Relaxed structures from a DFT study of an adatom of Bi on free-standing monolayer 2H-WS2

They can include metastable forms and reference structures, such as a clean host or a free molecule. Learned potentials proposed many of the starting structures, and made any amorphous part.

A slab (BiS72W36, charge -1), relaxed in HSE06:
109
Lattice="18.9535 0 0 -9.4768 16.4142 0 0 0 19" pbc="T T F"
S 0.001 1.834 6.699
S 3.155 1.821 6.721
S 6.317 1.822 6.721
S 9.477 1.822 6.72
S 12.64 1.821 6.719
S 15.795 1.835 6.698
S -1.579 4.556 6.724
S 1.578 4.561 6.721
S 4.737 4.559 6.721
S 7.898 4.559 6.721
S 11.058 4.56 6.72
S 14.217 4.562 6.72
S -3.158 7.296 6.725
S -0.001 7.295 6.725
S 3.158 7.296 6.724
S 6.318 7.296 6.721
S 9.478 7.297 6.721
S 12.637 7.296 6.725
S -4.738 10.032 6.727
S -1.579 10.031 6.728
S 1.579 10.032 6.725
S 4.737 10.031 6.721
S 7.898 10.036 6.721
S 11.059 10.032 6.722
S -6.321 12.768 6.728
S -3.159 12.766 6.727
S 0 12.766 6.726
S 3.162 12.768 6.725
S 6.309 12.76 6.699
S 9.487 12.761 6.7
S -7.887 15.496 6.7
S -4.737 15.499 6.723
S -1.58 15.5 6.725
S 1.579 15.5 6.721
S 4.729 15.496 6.698
S 7.898 15.502 6.717
W 0.023 0.013 8.252
W 6.316 0 8.281
W 9.479 0 8.28
W 15.773 0.013 8.25
W 1.57 2.734 8.274
W 4.737 2.735 8.277
W 7.898 2.735 8.278
W 11.058 2.735 8.276
W 14.225 2.734 8.273
W 17.374 2.717 8.272
W -3.159 5.47 8.28
W 0.001 5.47 8.28
W 3.158 5.47 8.279
W 6.318 5.472 8.278
W 9.478 5.472 8.278
W 12.637 5.47 8.279
W -4.737 8.207 8.284
W -1.579 8.206 8.284
W 1.579 8.207 8.283
W 4.74 8.209 8.279
W 7.898 8.209 8.277
W 11.056 8.209 8.28
W -6.319 10.943 8.283
W -3.159 10.943 8.286
W 0.001 10.943 8.285
W 3.161 10.943 8.281
W 6.315 10.952 8.275
W 9.481 10.952 8.276
W -4.739 13.68 8.283
W -1.579 13.677 8.284
W 1.581 13.68 8.281
W 4.755 13.688 8.273
W 7.897 13.653 8.252
W 11.04 13.688 8.275
W -6.324 16.406 8.276
W 3.166 16.406 8.273
S -0.003 1.802 9.838
S 3.153 1.82 9.832
S 6.316 1.825 9.837
S 9.479 1.824 9.836
S 12.643 1.82 9.831
S 15.798 1.802 9.837
S -1.579 4.544 9.833
S 1.578 4.554 9.837
S 4.738 4.558 9.836
S 7.898 4.559 9.835
S 11.057 4.557 9.836
S 14.217 4.553 9.837
S -3.158 7.292 9.841
S 0.001 7.292 9.841
S 3.161 7.294 9.838
S 6.32 7.296 9.836
S 9.476 7.296 9.836
S 12.635 7.294 9.838
S -4.74 10.032 9.843
S -1.579 10.03 9.842
S 1.582 10.032 9.841
S 4.742 10.035 9.837
S 7.897 10.038 9.833
S 11.052 10.035 9.839
S -6.33 12.774 9.836
S -3.161 12.768 9.843
S 0.003 12.768 9.842
S 3.172 12.774 9.833
S 6.335 12.78 9.839
S 9.459 12.78 9.84
S -7.918 15.511 9.84
S -4.744 15.504 9.839
S -1.579 15.504 9.839
S 1.586 15.503 9.837
S 4.759 15.51 9.837
S 7.896 15.503 9.852
Bi 7.88 15.512 12.302

A slab (BiS72W36, charge +1, net moment 2 μB), relaxed in HSE06:
109
Lattice="18.9535 0 0 -9.4768 16.4142 0 0 0 19" pbc="T T F"
S -0.004 1.844 6.666
S 3.163 1.844 6.665
S 6.318 1.841 6.663
S 9.477 1.841 6.657
S 12.636 1.841 6.657
S 15.794 1.841 6.663
S -1.581 4.576 6.661
S 1.579 4.574 6.664
S 4.74 4.576 6.661
S 7.898 4.576 6.657
S 11.056 4.576 6.656
S 14.214 4.576 6.657
S -3.16 7.311 6.657
S 0 7.311 6.658
S 3.159 7.311 6.657
S 6.319 7.311 6.657
S 9.477 7.311 6.657
S 12.635 7.311 6.657
S -4.739 10.046 6.66
S -1.581 10.047 6.657
S 1.579 10.047 6.656
S 4.739 10.047 6.657
S 7.898 10.046 6.66
S 11.056 10.047 6.663
S -6.317 12.778 6.665
S -3.161 12.784 6.663
S -0.001 12.784 6.657
S 3.16 12.784 6.657
S 6.32 12.784 6.663
S 9.476 12.778 6.665
S -7.897 15.519 6.693
S -4.733 15.521 6.665
S -1.578 15.52 6.66
S 1.579 15.52 6.657
S 4.737 15.52 6.66
S 7.892 15.521 6.665
W 3.184 0.031 8.228
W 6.324 0.017 8.224
W 9.479 0.018 8.217
W 12.634 0.018 8.217
W 15.788 0.017 8.224
W 18.928 0.031 8.229
W -1.583 2.757 8.224
W 1.579 2.752 8.226
W 4.742 2.757 8.224
W 7.9 2.754 8.218
W 11.056 2.753 8.215
W 14.212 2.754 8.218
W -3.161 5.489 8.217
W -0.002 5.489 8.219
W 3.16 5.489 8.219
W 6.32 5.489 8.217
W 9.477 5.488 8.216
W 12.635 5.488 8.216
W -4.739 8.221 8.217
W -1.58 8.223 8.216
W 1.579 8.224 8.215
W 4.739 8.223 8.216
W 7.898 8.221 8.217
W 11.056 8.22 8.218
W -6.315 10.953 8.224
W -3.159 10.957 8.218
W 0 10.959 8.215
W 3.159 10.959 8.215
W 6.317 10.957 8.218
W 9.474 10.954 8.224
W -4.738 13.695 8.225
W -1.578 13.696 8.218
W 1.579 13.695 8.215
W 4.737 13.696 8.218
W 7.897 13.695 8.225
W 11.056 13.666 8.228
S -7.897 15.519 9.74
S 6.326 1.845 9.78
S 9.48 1.841 9.775
S 12.633 1.841 9.775
S 15.787 1.845 9.78
S -0.007 1.855 9.786
S 3.165 1.854 9.786
S -1.583 4.584 9.779
S 1.579 4.582 9.779
S 4.742 4.584 9.779
S 7.9 4.578 9.776
S 11.056 4.576 9.774
S 14.212 4.578 9.776
S -3.159 7.312 9.775
S 0 7.314 9.775
S 3.159 7.314 9.775
S 6.318 7.312 9.775
S 9.476 7.309 9.776
S 12.636 7.309 9.776
S -4.733 10.04 9.778
S -1.577 10.046 9.775
S 1.579 10.048 9.773
S 4.736 10.046 9.775
S 7.892 10.04 9.778
S 11.056 10.039 9.78
S -6.309 12.77 9.786
S -3.153 12.78 9.778
S 0.002 12.782 9.774
S 3.157 12.782 9.774
S 6.312 12.78 9.778
S 9.468 12.77 9.786
S -4.723 15.518 9.786
S -1.571 15.518 9.778
S 1.579 15.519 9.775
S 4.73 15.518 9.778
S 7.881 15.517 9.786
Bi -7.881 15.53 12.344

A slab (BiS72W36, net moment 1 μB), relaxed in HSE06:
109
Lattice="18.9535 0 0 -9.4768 16.4142 0 0 0 19" pbc="T T F"
S 0.001 1.831 6.676
S 3.159 1.823 6.687
S 6.318 1.823 6.687
S 9.477 1.823 6.687
S 12.637 1.823 6.688
S 15.794 1.829 6.68
S -1.58 4.558 6.69
S 1.579 4.561 6.686
S 4.738 4.559 6.686
S 7.898 4.559 6.686
S 11.057 4.559 6.686
S 14.215 4.561 6.687
S -3.158 7.295 6.689
S -0.001 7.295 6.689
S 3.158 7.295 6.687
S 6.318 7.294 6.685
S 9.477 7.294 6.685
S 12.637 7.295 6.687
S -4.737 10.03 6.688
S -1.579 10.031 6.69
S 1.578 10.031 6.688
S 4.736 10.029 6.684
S 7.897 10.03 6.683
S 11.059 10.029 6.685
S -6.317 12.767 6.688
S -3.158 12.766 6.689
S 0 12.766 6.689
S 3.159 12.767 6.688
S 6.31 12.759 6.67
S 9.485 12.759 6.671
S -7.89 15.501 6.68
S -4.736 15.501 6.687
S -1.579 15.501 6.689
S 1.578 15.501 6.687
S 4.734 15.502 6.683
S 7.896 15.506 6.696
W 0.016 0.016 8.236
W 6.318 0 8.246
W 9.477 0 8.246
W 15.78 0.013 8.243
W 1.576 2.737 8.243
W 4.739 2.736 8.244
W 7.897 2.735 8.245
W 11.056 2.736 8.245
W 14.219 2.738 8.244
W 17.375 2.73 8.246
W -3.16 5.471 8.247
W 0.001 5.471 8.246
W 3.16 5.471 8.245
W 6.318 5.471 8.244
W 9.477 5.471 8.244
W 12.635 5.471 8.245
W -4.738 8.207 8.247
W -1.579 8.206 8.248
W 1.58 8.207 8.246
W 4.739 8.206 8.243
W 7.897 8.206 8.242
W 11.056 8.206 8.244
W -6.318 10.942 8.245
W -3.159 10.943 8.248
W 0.001 10.943 8.248
W 3.159 10.942 8.244
W 6.317 10.944 8.239
W 9.478 10.943 8.24
W -4.738 13.679 8.246
W -1.579 13.678 8.248
W 1.579 13.679 8.246
W 4.746 13.678 8.241
W 7.895 13.653 8.222
W 11.05 13.679 8.24
W -6.316 16.412 8.244
W 3.157 16.411 8.245
S 0.001 1.82 9.806
S 3.158 1.824 9.801
S 6.318 1.824 9.803
S 9.477 1.824 9.803
S 12.636 1.824 9.802
S 15.794 1.824 9.807
S -1.579 4.556 9.804
S 1.58 4.559 9.803
S 4.739 4.559 9.802
S 7.897 4.56 9.802
S 11.056 4.559 9.803
S 14.214 4.56 9.804
S -3.159 7.294 9.805
S 0.001 7.294 9.805
S 3.16 7.295 9.803
S 6.319 7.295 9.801
S 9.476 7.295 9.801
S 12.635 7.295 9.803
S -4.74 10.031 9.805
S -1.579 10.031 9.806
S 1.581 10.031 9.804
S 4.74 10.031 9.8
S 7.897 10.032 9.798
S 11.055 10.031 9.801
S -6.323 12.768 9.8
S -3.16 12.766 9.806
S 0.001 12.766 9.806
S 3.164 12.767 9.801
S 6.327 12.769 9.799
S 9.468 12.768 9.798
S -7.897 15.504 9.801
S -4.738 15.502 9.804
S -1.579 15.503 9.805
S 1.578 15.502 9.805
S 4.737 15.502 9.804
S 7.899 15.498 9.784
Bi 7.871 15.536 12.33

A slab (BiS72W36, net moment 1 μB), relaxed in HSE06:
109
Lattice="18.9535 0 0 -9.4768 16.4142 0 0 0 19" pbc="T T F"
S 0 1.829 6.676
S 3.158 1.823 6.684
S 6.318 1.823 6.683
S 9.477 1.823 6.683
S 12.637 1.823 6.685
S 15.794 1.828 6.678
S -1.58 4.557 6.687
S 1.579 4.561 6.683
S 4.738 4.559 6.682
S 7.897 4.559 6.682
S 11.057 4.559 6.683
S 14.215 4.56 6.683
S -3.158 7.294 6.684
S -0.001 7.294 6.684
S 3.158 7.295 6.683
S 6.317 7.294 6.681
S 9.477 7.294 6.681
S 12.636 7.295 6.683
S -4.738 10.03 6.684
S -1.579 10.03 6.685
S 1.579 10.03 6.684
S 4.736 10.029 6.682
S 7.897 10.03 6.68
S 11.058 10.029 6.682
S -6.318 12.767 6.685
S -3.159 12.766 6.685
S 0 12.766 6.685
S 3.159 12.767 6.685
S 6.31 12.76 6.669
S 9.484 12.759 6.67
S -7.892 15.501 6.68
S -4.737 15.501 6.684
S -1.579 15.501 6.684
S 1.578 15.501 6.684
S 4.734 15.502 6.681
S 7.897 15.506 6.696
W 0.016 0.015 8.238
W 6.318 0 8.242
W 9.476 0 8.242
W 15.779 0.014 8.241
W 1.576 2.737 8.24
W 4.739 2.736 8.241
W 7.897 2.735 8.241
W 11.056 2.736 8.241
W 14.218 2.737 8.241
W 17.375 2.73 8.245
W -3.16 5.471 8.243
W 0.001 5.471 8.242
W 3.159 5.471 8.241
W 6.318 5.471 8.24
W 9.477 5.471 8.24
W 12.635 5.471 8.241
W -4.738 8.207 8.242
W -1.579 8.206 8.243
W 1.579 8.207 8.242
W 4.739 8.206 8.24
W 7.897 8.206 8.239
W 11.056 8.206 8.24
W -6.318 10.942 8.241
W -3.159 10.942 8.243
W 0 10.942 8.243
W 3.159 10.942 8.241
W 6.316 10.944 8.238
W 9.478 10.943 8.238
W -4.738 13.679 8.242
W -1.579 13.678 8.243
W 1.579 13.679 8.243
W 4.745 13.678 8.24
W 7.896 13.653 8.222
W 11.049 13.679 8.239
W -6.316 16.412 8.242
W 3.157 16.411 8.242
S 0.001 1.822 9.805
S 3.159 1.824 9.798
S 6.318 1.824 9.799
S 9.477 1.824 9.8
S 12.636 1.824 9.799
S 15.793 1.824 9.806
S -1.579 4.557 9.801
S 1.58 4.559 9.8
S 4.739 4.559 9.799
S 7.897 4.559 9.798
S 11.055 4.559 9.799
S 14.214 4.56 9.8
S -3.159 7.294 9.801
S 0 7.294 9.8
S 3.16 7.295 9.799
S 6.319 7.295 9.798
S 9.476 7.295 9.798
S 12.635 7.295 9.799
S -4.739 10.031 9.8
S -1.579 10.03 9.8
S 1.581 10.03 9.8
S 4.74 10.031 9.798
S 7.897 10.031 9.796
S 11.055 10.031 9.798
S -6.323 12.767 9.797
S -3.16 12.766 9.801
S 0 12.766 9.801
S 3.163 12.767 9.798
S 6.327 12.768 9.798
S 9.468 12.767 9.797
S -7.895 15.503 9.801
S -4.737 15.502 9.801
S -1.58 15.502 9.8
S 1.578 15.502 9.801
S 4.736 15.502 9.802
S 7.898 15.499 9.785
Bi 7.886 15.544 12.331

A slab (BiS72W36, net moment 3 μB), relaxed in HSE06:
109
Lattice="18.9535 0 0 -9.4768 16.4142 0 0 0 19" pbc="T T F"
S 0.001 1.823 6.156
S 3.158 1.823 6.156
S 6.318 1.823 6.154
S 9.477 1.823 6.154
S 12.636 1.823 6.154
S 15.795 1.823 6.154
S -1.579 4.559 6.154
S 1.579 4.558 6.156
S 4.738 4.559 6.154
S 7.897 4.559 6.154
S 11.056 4.559 6.154
S 14.215 4.559 6.154
S -3.159 7.295 6.154
S 0 7.295 6.155
S 3.159 7.295 6.155
S 6.318 7.295 6.154
S 9.477 7.295 6.154
S 12.636 7.295 6.154
S -4.738 10.031 6.154
S -1.58 10.031 6.154
S 1.579 10.031 6.154
S 4.738 10.031 6.154
S 7.897 10.031 6.154
S 11.056 10.031 6.154
S -6.318 12.767 6.154
S -3.159 12.767 6.155
S 0 12.766 6.154
S 3.159 12.766 6.154
S 6.318 12.767 6.155
S 9.477 12.767 6.154
S -7.897 15.503 6.156
S -4.739 15.503 6.156
S -1.58 15.502 6.155
S 1.579 15.502 6.154
S 4.739 15.502 6.155
S 7.898 15.503 6.156
W 0 0 7.715
W 3.158 0 7.715
W 6.318 0 7.713
W 9.477 0 7.712
W 12.636 0 7.712
W 15.795 0 7.713
W -1.58 2.736 7.712
W 1.579 2.735 7.715
W 4.739 2.736 7.712
W 7.897 2.736 7.712
W 11.056 2.735 7.712
W 14.215 2.736 7.712
W -3.159 5.471 7.712
W 0 5.471 7.713
W 3.159 5.471 7.713
W 6.318 5.471 7.712
W 9.477 5.471 7.712
W 12.636 5.471 7.712
W -4.738 8.207 7.712
W -1.58 8.207 7.712
W 1.579 8.207 7.713
W 4.738 8.207 7.712
W 7.897 8.207 7.712
W 11.056 8.207 7.712
W -6.318 10.942 7.712
W -3.159 10.943 7.712
W 0 10.943 7.712
W 3.159 10.943 7.712
W 6.318 10.943 7.712
W 9.477 10.942 7.712
W -7.897 13.678 7.712
W -4.739 13.678 7.713
W -1.58 13.678 7.713
W 1.579 13.678 7.712
W 4.738 13.678 7.713
W 7.897 13.678 7.713
S -0.001 1.824 9.272
S 3.16 1.824 9.272
S 6.318 1.824 9.271
S 9.477 1.824 9.27
S 12.635 1.824 9.27
S 15.794 1.824 9.271
S -1.58 4.559 9.271
S 1.579 4.56 9.272
S 4.739 4.559 9.271
S 7.898 4.559 9.27
S 11.056 4.559 9.27
S 14.215 4.559 9.27
S -3.159 7.295 9.27
S 0 7.295 9.271
S 3.159 7.295 9.271
S 6.318 7.295 9.27
S 9.477 7.295 9.27
S 12.635 7.295 9.27
S -4.739 10.03 9.27
S -1.58 10.031 9.27
S 1.579 10.031 9.271
S 4.738 10.031 9.27
S 7.897 10.03 9.27
S 11.056 10.03 9.27
S -6.318 12.766 9.271
S -3.159 12.766 9.271
S 0 12.766 9.271
S 3.159 12.766 9.271
S 6.318 12.766 9.271
S 9.477 12.766 9.271
S -7.897 15.501 9.272
S -4.738 15.502 9.272
S -1.579 15.502 9.271
S 1.579 15.502 9.27
S 4.738 15.502 9.271
S 7.897 15.502 9.272
Bi 1.579 0.908 12.846

A slab (BiS72W36, charge -1, net moment 4 μB), relaxed in HSE06:
109
Lattice="18.9535 0 0 -9.4768 16.4142 0 0 0 19" pbc="T T F"
S 0.001 1.824 6.156
S 3.158 1.823 6.156
S 6.319 1.823 6.155
S 9.477 1.824 6.154
S 12.636 1.823 6.154
S 15.796 1.823 6.155
S -1.58 4.559 6.155
S 1.58 4.558 6.156
S 4.739 4.56 6.155
S 7.897 4.559 6.154
S 11.057 4.559 6.154
S 14.216 4.561 6.154
S -3.158 7.295 6.154
S 0 7.296 6.155
S 3.158 7.294 6.155
S 6.318 7.295 6.154
S 9.477 7.296 6.153
S 12.635 7.295 6.153
S -4.738 10.032 6.154
S -1.58 10.031 6.154
S 1.58 10.03 6.154
S 4.738 10.031 6.154
S 7.896 10.031 6.154
S 11.057 10.03 6.154
S -6.319 12.766 6.155
S -3.159 12.767 6.155
S 0 12.768 6.154
S 3.158 12.766 6.154
S 6.319 12.766 6.155
S 9.477 12.767 6.155
S -7.896 15.502 6.156
S -4.739 15.504 6.156
S -1.58 15.502 6.155
S 1.58 15.502 6.154
S 4.739 15.503 6.155
S 7.898 15.502 6.156
W 0 0 7.712
W 3.159 0 7.712
W 6.318 0 7.71
W 9.477 0 7.709
W 12.636 0 7.709
W 15.795 0 7.71
W -1.58 2.736 7.71
W 1.58 2.735 7.712
W 4.74 2.736 7.71
W 7.898 2.736 7.709
W 11.057 2.736 7.709
W 14.215 2.736 7.709
W -3.159 5.472 7.709
W 0 5.471 7.71
W 3.159 5.471 7.71
W 6.318 5.471 7.709
W 9.477 5.471 7.709
W 12.636 5.472 7.709
W -4.738 8.207 7.709
W -1.579 8.207 7.709
W 1.58 8.207 7.709
W 4.738 8.207 7.709
W 7.897 8.207 7.709
W 11.056 8.207 7.709
W -6.318 10.942 7.709
W -3.159 10.943 7.709
W 0 10.943 7.709
W 3.159 10.943 7.709
W 6.318 10.943 7.709
W 9.476 10.942 7.709
W -7.897 13.677 7.71
W -4.739 13.678 7.71
W -1.579 13.679 7.71
W 1.58 13.679 7.709
W 4.739 13.679 7.71
W 7.898 13.678 7.71
S 0 1.825 9.266
S 3.159 1.824 9.266
S 6.32 1.823 9.265
S 9.478 1.825 9.264
S 12.635 1.824 9.264
S 15.795 1.824 9.265
S -1.581 4.56 9.265
S 1.58 4.56 9.266
S 4.74 4.561 9.265
S 7.897 4.559 9.264
S 11.057 4.559 9.264
S 14.215 4.561 9.264
S -3.158 7.295 9.264
S 0 7.296 9.265
S 3.158 7.295 9.265
S 6.319 7.295 9.264
S 9.477 7.296 9.264
S 12.635 7.295 9.264
S -4.738 10.032 9.264
S -1.58 10.031 9.264
S 1.58 10.03 9.264
S 4.738 10.031 9.264
S 7.896 10.03 9.264
S 11.057 10.03 9.264
S -6.318 12.765 9.265
S -3.158 12.766 9.265
S 0 12.767 9.264
S 3.158 12.766 9.264
S 6.318 12.765 9.265
S 9.477 12.766 9.265
S -7.896 15.501 9.266
S -4.737 15.503 9.266
S -1.58 15.502 9.265
S 1.581 15.502 9.264
S 4.739 15.503 9.265
S 7.896 15.502 9.266
Bi 1.575 0.906 12.847

A slab (BiS72W36, charge +1, net moment 2 μB), relaxed in rev-vdW-DF2:
109
Lattice="19.0394 0 0 -9.5197 16.4886 0 0 0 19" pbc="T T F"
S 0.006 1.839 6.651
S 3.176 1.834 6.655
S 6.348 1.833 6.652
S 9.519 1.833 6.652
S 12.691 1.833 6.655
S 15.862 1.839 6.651
S -1.586 4.579 6.656
S 1.589 4.582 6.654
S 4.762 4.581 6.652
S 7.934 4.58 6.651
S 11.105 4.58 6.652
S 14.277 4.582 6.654
S -3.174 7.328 6.653
S 0.001 7.328 6.653
S 3.174 7.328 6.652
S 6.347 7.327 6.652
S 9.519 7.327 6.652
S 12.692 7.328 6.652
S -4.76 10.077 6.653
S -1.586 10.077 6.652
S 1.587 10.076 6.653
S 4.76 10.074 6.654
S 7.933 10.073 6.655
S 11.107 10.074 6.654
S -6.346 12.825 6.656
S -3.173 12.825 6.653
S 0.001 12.826 6.653
S 3.174 12.825 6.656
S 6.343 12.816 6.651
S 9.524 12.816 6.651
S -7.924 15.573 6.651
S -4.757 15.574 6.654
S -1.586 15.574 6.652
S 1.585 15.574 6.654
S 4.752 15.573 6.652
S 7.934 15.572 6.673
W 0.028 0.016 8.227
W 3.179 0.001 8.232
W 6.349 0.002 8.229
W 9.518 0.002 8.229
W 12.687 0.002 8.233
W 15.84 0.016 8.227
W -1.586 2.746 8.232
W 4.763 2.75 8.23
W 7.933 2.749 8.228
W 11.104 2.75 8.23
W 1.591 2.753 8.232
W 14.276 2.753 8.232
W -3.175 5.497 8.23
W 0.002 5.497 8.23
W 3.176 5.497 8.229
W 6.348 5.496 8.228
W 9.519 5.496 8.228
W 12.691 5.497 8.229
W -4.76 8.244 8.229
W -1.587 8.244 8.228
W 1.587 8.244 8.229
W 4.761 8.242 8.229
W 7.933 8.241 8.23
W 11.106 8.242 8.229
W -6.347 10.991 8.23
W -3.173 10.993 8.228
W 0 10.993 8.228
W 3.174 10.991 8.23
W 6.344 10.986 8.232
W 9.522 10.986 8.232
W -7.934 13.741 8.232
W -4.758 13.742 8.23
W -1.586 13.742 8.229
W 1.586 13.742 8.23
W 4.762 13.741 8.232
W 7.933 13.708 8.227
S 7.934 15.572 9.743
S 0.006 1.842 9.809
S 3.18 1.836 9.807
S 6.349 1.834 9.805
S 9.518 1.834 9.805
S 12.687 1.836 9.807
S 15.861 1.842 9.809
S -1.587 4.583 9.805
S 1.59 4.586 9.806
S 4.763 4.582 9.805
S 7.933 4.58 9.804
S 11.104 4.582 9.805
S 14.277 4.586 9.806
S -3.173 7.33 9.805
S 0 7.33 9.804
S 3.174 7.328 9.805
S 6.347 7.325 9.805
S 9.52 7.325 9.805
S 12.693 7.328 9.805
S -4.759 10.076 9.805
S -1.586 10.076 9.804
S 1.586 10.076 9.805
S 4.757 10.071 9.806
S 7.933 10.069 9.807
S 11.109 10.071 9.806
S -6.344 12.824 9.805
S -3.172 12.824 9.805
S -0.001 12.824 9.805
S 3.171 12.824 9.805
S 6.341 12.814 9.809
S 9.525 12.815 9.809
S -7.922 15.573 9.809
S -4.753 15.573 9.806
S -1.586 15.573 9.805
S 1.58 15.573 9.806
S 4.749 15.573 9.809
Bi 7.932 15.572 12.349

A slab (BiS72W36, net moment 3 μB), relaxed in r2SCAN+rVV10:
109
Lattice="19.0199 0 0 -9.5099 16.4717 0 0 0 19" pbc="T T F"
S 0.001 1.829 6.376
S 3.169 1.829 6.376
S 6.341 1.829 6.376
S 9.51 1.829 6.377
S 12.68 1.829 6.377
S 15.849 1.829 6.376
S -1.585 4.577 6.376
S 1.585 4.574 6.378
S 4.755 4.577 6.376
S 7.925 4.575 6.376
S 11.095 4.575 6.376
S 14.265 4.575 6.376
S -3.17 7.321 6.377
S 0 7.32 6.378
S 3.17 7.32 6.378
S 6.34 7.321 6.377
S 9.51 7.321 6.376
S 12.68 7.321 6.376
S -4.754 10.066 6.377
S -1.585 10.066 6.378
S 1.585 10.066 6.379
S 4.755 10.066 6.378
S 7.924 10.066 6.377
S 11.095 10.066 6.376
S -6.339 12.811 6.376
S -3.17 12.812 6.378
S 0 12.811 6.379
S 3.17 12.811 6.379
S 6.34 12.812 6.378
S 9.509 12.811 6.376
S -7.925 15.558 6.376
S -4.756 15.557 6.378
S -1.585 15.556 6.378
S 1.585 15.556 6.378
S 4.756 15.556 6.378
S 7.926 15.557 6.378
W 0.001 0 7.941
W 3.169 0.001 7.941
W 6.34 0.001 7.941
W 9.51 0 7.941
W 12.68 0 7.941
W 15.851 0.001 7.941
W -1.586 2.746 7.936
W 1.585 2.744 7.941
W 4.756 2.746 7.936
W 7.926 2.745 7.939
W 11.095 2.745 7.94
W 14.265 2.745 7.939
W -3.17 5.491 7.939
W 0 5.49 7.941
W 3.17 5.49 7.941
W 6.34 5.491 7.939
W 9.51 5.491 7.939
W 12.68 5.491 7.939
W -4.755 8.236 7.939
W -1.585 8.236 7.941
W 1.585 8.235 7.941
W 4.755 8.236 7.941
W 7.925 8.236 7.939
W 11.095 8.236 7.939
W -6.34 10.98 7.939
W -3.17 10.981 7.941
W 0 10.981 7.941
W 3.17 10.981 7.941
W 6.34 10.981 7.94
W 9.51 10.98 7.939
W -7.925 13.725 7.936
W -4.756 13.726 7.941
W -1.585 13.726 7.941
W 1.585 13.726 7.941
W 4.755 13.726 7.941
W 7.926 13.726 7.941
S -0.002 1.831 9.502
S 3.172 1.831 9.502
S 6.34 1.831 9.502
S 9.51 1.831 9.502
S 12.68 1.831 9.502
S 15.85 1.831 9.502
S -1.586 4.575 9.502
S 1.585 4.574 9.505
S 4.756 4.575 9.502
S 7.925 4.576 9.502
S 11.095 4.576 9.502
S 14.265 4.576 9.502
S -3.17 7.32 9.502
S 0 7.32 9.503
S 3.17 7.32 9.503
S 6.341 7.32 9.502
S 9.51 7.32 9.502
S 12.68 7.32 9.502
S -4.755 10.066 9.502
S -1.585 10.066 9.503
S 1.585 10.066 9.504
S 4.756 10.066 9.503
S 7.926 10.066 9.502
S 11.095 10.066 9.502
S -6.341 12.811 9.502
S -3.171 12.811 9.503
S 0 12.811 9.504
S 3.17 12.811 9.504
S 6.341 12.811 9.503
S 9.511 12.811 9.502
S -7.925 15.554 9.502
S -4.756 15.557 9.505
S -1.585 15.557 9.503
S 1.585 15.557 9.503
S 4.756 15.557 9.503
S 7.926 15.557 9.505
Bi 1.587 0.913 12.624

A slab (BiS72W36, net moment 3 μB), relaxed in rev-vdW-DF2:
109
Lattice="19.0394 0 0 -9.5197 16.4886 0 0 0 19" pbc="T T F"
S 0.002 1.831 6.446
S 3.172 1.831 6.446
S 6.347 1.832 6.445
S 9.52 1.832 6.445
S 12.693 1.832 6.445
S 15.866 1.831 6.445
S -1.586 4.581 6.445
S 1.587 4.579 6.449
S 4.759 4.581 6.445
S 7.933 4.58 6.445
S 11.106 4.58 6.444
S 14.28 4.58 6.445
S -3.173 7.328 6.445
S 0.001 7.327 6.447
S 3.173 7.327 6.447
S 6.346 7.328 6.445
S 9.52 7.328 6.444
S 12.693 7.328 6.444
S -4.759 10.076 6.444
S -1.586 10.076 6.446
S 1.587 10.076 6.447
S 4.76 10.076 6.446
S 7.933 10.076 6.444
S 11.106 10.076 6.444
S -6.345 12.824 6.444
S -3.174 12.825 6.446
S 0 12.825 6.446
S 3.174 12.825 6.447
S 6.347 12.825 6.446
S 9.519 12.824 6.444
S -7.933 15.575 6.445
S -4.761 15.574 6.447
S -1.587 15.573 6.447
S 1.587 15.573 6.446
S 4.761 15.573 6.447
S 7.934 15.574 6.448
W 0.002 0.001 8.025
W 3.172 0.001 8.024
W 6.346 0.001 8.022
W 9.52 0 8.021
W 12.693 0 8.021
W 15.867 0.001 8.023
W -1.588 2.749 8.018
W 1.587 2.746 8.025
W 4.761 2.749 8.017
W 7.934 2.748 8.02
W 11.106 2.748 8.02
W 14.279 2.748 8.021
W -3.173 5.497 8.02
W -0.001 5.495 8.024
W 3.174 5.495 8.023
W 6.347 5.497 8.02
W 9.52 5.496 8.019
W 12.693 5.496 8.019
W -4.76 8.244 8.019
W -1.587 8.244 8.021
W 1.587 8.244 8.022
W 4.76 8.244 8.021
W 7.933 8.244 8.019
W 11.106 8.244 8.019
W -6.346 10.992 8.019
W -3.173 10.992 8.02
W 0 10.992 8.021
W 3.173 10.992 8.021
W 6.347 10.992 8.021
W 9.52 10.992 8.019
W -7.933 13.739 8.016
W -4.761 13.74 8.022
W -1.587 13.741 8.022
W 1.587 13.741 8.021
W 4.761 13.741 8.022
W 7.934 13.74 8.022
S -0.001 1.832 9.599
S 3.175 1.832 9.598
S 6.347 1.834 9.597
S 9.52 1.833 9.596
S 12.693 1.833 9.596
S 15.866 1.834 9.597
S -1.588 4.58 9.597
S 1.587 4.58 9.601
S 4.762 4.58 9.597
S 7.934 4.581 9.595
S 11.106 4.581 9.595
S 14.279 4.581 9.595
S -3.174 7.328 9.596
S -0.001 7.328 9.598
S 3.174 7.328 9.598
S 6.348 7.328 9.596
S 9.52 7.328 9.594
S 12.693 7.328 9.594
S -4.76 10.076 9.595
S -1.587 10.076 9.596
S 1.587 10.076 9.597
S 4.761 10.076 9.596
S 7.934 10.076 9.595
S 11.107 10.075 9.594
S -6.348 12.823 9.596
S -3.174 12.824 9.597
S 0 12.824 9.597
S 3.173 12.825 9.597
S 6.347 12.824 9.597
S 9.521 12.823 9.596
S -7.933 15.571 9.598
S -4.76 15.573 9.6
S -1.587 15.573 9.597
S 1.587 15.573 9.597
S 4.76 15.573 9.597
S 7.934 15.573 9.6
Bi 1.588 0.917 12.556
